Crystal record: Fe3Ni2Pd3 (Cmmm)

Fe3Ni2Pd3 was derived from Fe3Pd5 (Cmmm; itself a constructed crystal) by replacing 40% of the Pd by Ni in an ordered pattern.

We optimised the atoms and lattice with plane-wave PBEsol in VASP, keeping the symmetry. For comparison we relaxed it with the machine-learned potential PET-OMat-S.

Computing times, on virtual CPUs of a shared Intel Xeon server
Method | k-points | One run
PBEsol (VASP) | 7×7×10 | 3.7 min on 2 CPUs
LAK (VASP) | 7×7×10 | 5.9 min on 8 CPUs
RPA@PBEsol (VASP) | n/a | 6.2 h on 16 CPUs
PET-OMat-S | n/a | under 1 s on 1 CPU
One run is the wall time to compute the 8-atom cell from scratch, at fixed geometry with those k-points, plus any analysis of its bands, orbitals and charges, which differs between methods. The RPA's time for a cell covers about twenty starts of its program, on the primitive cell and several k-meshes, which count as one run.

The anisotropy is the energy with the spins across an axis, as a mean over such directions, less that with them along it. Here that axis is the orthorhombic axis of 7.27 Å. It is the spin-orbit part alone, with no dipolar or shape energy, for a perfectly ordered crystal at 0 K, from the magnetic force theorem on a finer k-mesh than the one listed (in the first method, 12×12×18). In tests on 17 metals, PBEsol gave the measured sign for 16, but came within a factor of two for only 10. Bulk Fe3Ni2Pd3 was computed with parallel spins. At its relaxed geometry under PBEsol, the lower of two antiparallel starts ends about 45 meV per magnetic atom higher, and no other order was tried.

The crystal is orthorhombic (Cmmm). Its primitive cell in extended XYZ format, in Å:
8
Lattice="3.7336 -3.637 0 3.7336 3.637 0 0 0 3.6752" pbc="T T T"
Fe 0 0 0
Fe 3.734 -1.835 1.838
Fe 3.734 1.835 1.838
Pd 3.734 0 0
Pd 1.802 0 1.838
Pd 5.666 0 1.838
Ni 1.867 1.819 0
Ni 1.867 -1.819 0

Formation energy (eV/atom): PBEsol gives −0.024, PET-OMat-S gives −0.050
Spin moment per atom (μB): PBEsol gives 1.36
Volume per atom (Å³): PBEsol gives 12.48, PET-OMat-S gives 13.03
Magnetocrystalline anisotropy (positive for an easy axis), in meV/atom: PBEsol gives 0.003

It has no band gap in PBEsol, and the states at the Fermi level are mainly Fe d, Ni d and Pd d.

At 0 K, PET-OMat-S finds no imaginary vibration in a supercell of 64 atoms. Its PBEsol energy of mixing from Fe3Pd5 and Fe3Ni5 in the Cmmm structure is +28 meV/atom. The RPA's numerical error is about 5 meV per atom in a crystal with a clear gap and 15 in one without (40 in a magnetic metal), or at times three times that, so it doesn't resolve smaller differences. Its formation energies count from magnetic elements whose own energies can be 0.1 to 0.2 eV per atom off. In RPA@PBEsol (VASP), at the PBEsol geometry and so with some strain energy, this crystal's formation energy from the elements is −0.127 eV/atom, and its energy of mixing from Fe3Pd5 and Fe3Ni5 in the Cmmm structure is 23.0 meV/atom.